Relaxed structures: Sc2ZrIr9

One point defect at a time was put into Sc2ZrIr9: Sc vacancy; Ir-on-Sc antisite; Ir vacancy (site 3 of 4). The perfect cell has 24 atoms. Its lattice was held, and the atoms relaxed.

Sc2ZrIr9 (P4/mmm), relaxed in r2SCAN:
{"group": "P4/mmm", "cell": {"a": 3.933, "c": 11.781}, "sites": [["Ir", "1c", 0.5, 0.5, 0], ["Ir", "2e", 0, 0.5, 0.5], ["Ir", "2h", 0.5, 0.5, 0.3338], ["Ir", "4i", 0, 0.5, 0.1682], ["Sc", "2g", 0, 0, 0.3347], ["Zr", "1a", 0, 0, 0]]}

Sc2ZrIr9 (P4/mmm), relaxed in PBEsol:
{"group": "P4/mmm", "cell": {"a": 3.912, "c": 11.71}, "sites": [["Ir", "1c", 0.5, 0.5, 0], ["Ir", "2e", 0, 0.5, 0.5], ["Ir", "2h", 0.5, 0.5, 0.334], ["Ir", "4i", 0, 0.5, 0.1683], ["Sc", "2g", 0, 0, 0.3347], ["Zr", "1a", 0, 0, 0]]}

A neutral Sc vacancy in Sc2ZrIr9 (P4/mmm), 24-atom cell, relaxed in r2SCAN:
{"group": "I4mm", "cell": {"a": 5.563, "c": 23.563}, "sites": [["Ir", "4b", 0, 0.5, 0.0011], ["Ir", "4b", 0, 0.5, 0.1668], ["Ir", "4b", 0, 0.5, 0.3321], ["Ir", "8c", 0.234, 0.234, 0.2454], ["Ir", "8c", 0.2372, 0.2372, 0.0881], ["Ir", "8c", 0.2498, 0.2498, 0.4162], ["Sc", "2a", 0, 0, 0.3346], ["Sc", "2a", 0, 0, 0.6679], ["Sc", "2a", 0, 0, 0.8273], ["Zr", "2a", 0, 0, 0.5055], ["Zr", "2a", 0, 0, 0.9985]]}

A neutral Sc vacancy in Sc2ZrIr9 (P4/mmm), 24-atom cell, relaxed in PBEsol:
{"group": "I4mm", "cell": {"a": 5.532, "c": 23.42}, "sites": [["Ir", "4b", 0, 0.5, 0.001], ["Ir", "4b", 0, 0.5, 0.1669], ["Ir", "4b", 0, 0.5, 0.332], ["Ir", "8c", 0.2347, 0.2347, 0.2456], ["Ir", "8c", 0.2377, 0.2377, 0.0881], ["Ir", "8c", 0.2497, 0.2497, 0.4161], ["Sc", "2a", 0, 0, 0.3344], ["Sc", "2a", 0, 0, 0.6679], ["Sc", "2a", 0, 0, 0.8277], ["Zr", "2a", 0, 0, 0.5053], ["Zr", "2a", 0, 0, 0.9986]]}

A neutral Ir-on-Sc antisite in Sc2ZrIr9 (P4/mmm), 24-atom cell, relaxed in r2SCAN:
{"group": "I4mm", "cell": {"a": 5.563, "c": 23.563}, "sites": [["Ir", "2a", 0, 0, 0.1679], ["Ir", "4b", 0, 0.5, 0.0012], ["Ir", "4b", 0, 0.5, 0.1668], ["Ir", "4b", 0, 0.5, 0.332], ["Ir", "8c", 0.2433, 0.2433, 0.2477], ["Ir", "8c", 0.2445, 0.2445, 0.0861], ["Ir", "8c", 0.2499, 0.2499, 0.4161], ["Sc", "2a", 0, 0, 0.3338], ["Sc", "2a", 0, 0, 0.6677], ["Sc", "2a", 0, 0, 0.8337], ["Zr", "2a", 0, 0, 0.4989], ["Zr", "2a", 0, 0, 0.9984]]}

A neutral Ir-on-Sc antisite in Sc2ZrIr9 (P4/mmm), 24-atom cell, relaxed in PBEsol:
{"group": "I4mm", "cell": {"a": 5.532, "c": 23.42}, "sites": [["Ir", "2a", 0, 0, 0.1678], ["Ir", "4b", 0, 0.5, 0.0012], ["Ir", "4b", 0, 0.5, 0.1669], ["Ir", "4b", 0, 0.5, 0.332], ["Ir", "8c", 0.2441, 0.2441, 0.2479], ["Ir", "8c", 0.2453, 0.2453, 0.086], ["Ir", "8c", 0.2498, 0.2498, 0.416], ["Sc", "2a", 0, 0, 0.3335], ["Sc", "2a", 0, 0, 0.6677], ["Sc", "2a", 0, 0, 0.8339], ["Zr", "2a", 0, 0, 0.4988], ["Zr", "2a", 0, 0, 0.9986]]}

A neutral Ir vacancy (site 3 of 4) in Sc2ZrIr9 (P4/mmm), 24-atom cell, relaxed in r2SCAN:
{"group": "I4mm", "cell": {"a": 5.563, "c": 23.563}, "sites": [["Ir", "2a", 0, 0, 0.3336], ["Ir", "2a", 0, 0, 0.5012], ["Ir", "2a", 0, 0, 0.6673], ["Ir", "2a", 0, 0, 0.8314], ["Ir", "2a", 0, 0, 0.9997], ["Ir", "8c", 0.2449, 0.2449, 0.2501], ["Ir", "8c", 0.2461, 0.2461, 0.0839], ["Ir", "8c", 0.2497, 0.2497, 0.916], ["Sc", "4b", 0, 0.5, 0.1671], ["Sc", "4b", 0, 0.5, 0.3332], ["Zr", "4b", 0, 0.5, 0.4996]]}

A neutral Ir vacancy (site 3 of 4) in Sc2ZrIr9 (P4/mmm), 24-atom cell, relaxed in PBEsol:
{"group": "I4mm", "cell": {"a": 5.532, "c": 23.42}, "sites": [["Ir", "2a", 0, 0, 0.3336], ["Ir", "2a", 0, 0, 0.5011], ["Ir", "2a", 0, 0, 0.6672], ["Ir", "2a", 0, 0, 0.8315], ["Ir", "2a", 0, 0, 0.9997], ["Ir", "8c", 0.2453, 0.2453, 0.2501], ["Ir", "8c", 0.2463, 0.2463, 0.084], ["Ir", "8c", 0.2497, 0.2497, 0.9159], ["Sc", "4b", 0, 0.5, 0.1672], ["Sc", "4b", 0, 0.5, 0.333], ["Zr", "4b", 0, 0.5, 0.4998]]}
